Relaxed crystal structures

Na2CuF4 (P21/c), relaxed in r2SCAN+rVV10:
{"group": "P2_1/c", "cell": {"a": 3.248, "b": 9.132, "c": 5.563, "beta": 92.12}, "sites": [["Cu", "2a", 0, 0, 0], ["Na", "4e", 0.4858, 0.3175, 0.0831], ["F", "4e", 0.4262, 0.0505, 0.236], ["F", "4e", -0.0101, 0.1929, 0.8743]]}

Cs2CuF4 (Cmce), relaxed in r2SCAN+rVV10:
{"group": "Cmce", "cell": {"a": 13.932, "b": 6.15, "c": 6.15}, "sites": [["Cu", "4a", 0, 0, 0], ["Cs", "8d", 0.3541, 0, 0], ["F", "8d", 0.1376, 0, 0], ["F", "8f", 0, 0.2193, 0.2193]]}

K2CuF4 (P21/c), relaxed in r2SCAN+rVV10:
{"group": "P2_1/c", "cell": {"a": 3.551, "b": 9.887, "c": 6.232, "beta": 90.91}, "sites": [["Cu", "2a", 0, 0, 0], ["K", "4e", 0.486, 0.3213, 0.0798], ["F", "4e", 0.3688, 0.0544, 0.21], ["F", "4e", -0.0111, 0.1759, 0.8833]]}

Rb2CuF4 (P21/c), relaxed in r2SCAN+rVV10:
{"group": "P2_1/c", "cell": {"a": 3.703, "b": 10.245, "c": 6.537, "beta": 90.06}, "sites": [["Cu", "2a", 0, 0, 0], ["Rb", "4e", 0.4911, 0.3239, 0.0773], ["F", "4e", 0.3286, 0.0562, 0.2052], ["F", "4e", -0.0077, 0.1688, 0.8867]]}

Tl2CuF4 (P21/c), relaxed in r2SCAN+rVV10:
{"group": "P2_1/c", "cell": {"a": 3.479, "b": 9.801, "c": 6.92, "beta": 90.59}, "sites": [["Cu", "2a", 0, 0, 0], ["Tl", "4e", 0.448, 0.3299, 0.0695], ["F", "4e", 0.3804, 0.0753, 0.1672], ["F", "4e", -0.0472, 0.1723, 0.874]]}

Pb2CuF6 (P21/c), relaxed in r2SCAN+rVV10:
{"group": "P2_1/c", "cell": {"a": 8.109, "b": 5.776, "c": 5.553, "beta": 109.48}, "sites": [["Cu", "2a", 0, 0, 0], ["Pb", "4e", 0.3067, 0.5122, 0.1588], ["F", "4e", 0.4866, 0.2453, 0.4919], ["F", "4e", 0.0295, 0.1702, 0.3062], ["F", "4e", 0.2457, 0.949, 1.1102]]}

CaCuF4 (I4/mcm), relaxed in r2SCAN+rVV10:
{"group": "I4/mcm", "cell": {"a": 5.359, "c": 10.26}, "sites": [["Ca", "4a", 0, 0, 0.25], ["Cu", "4d", 0, 0.5, 0], ["F", "16l", 0.1796, 0.6796, 0.1278]]}

PbCuF4 (C2/c), relaxed in r2SCAN+rVV10:
{"group": "I2/a", "cell": {"a": 10.926, "b": 5.422, "c": 5.645, "beta": 85.8}, "sites": [["Cu", "4a", 0, 0, 0], ["Pb", "4e", 0.25, 0.4844, 0], ["F", "8f", 0.0893, 0.1749, 0.223], ["F", "8f", 0.1449, 0.8448, 0.8683]]}

BaCuF4 (I4/mcm), relaxed in r2SCAN+rVV10:
{"group": "I4/mcm", "cell": {"a": 5.948, "c": 10.91}, "sites": [["Ba", "4a", 0, 0, 0.25], ["Cu", "4d", 0, 0.5, 0], ["F", "16l", 0.1605, 0.6605, 0.12]]}
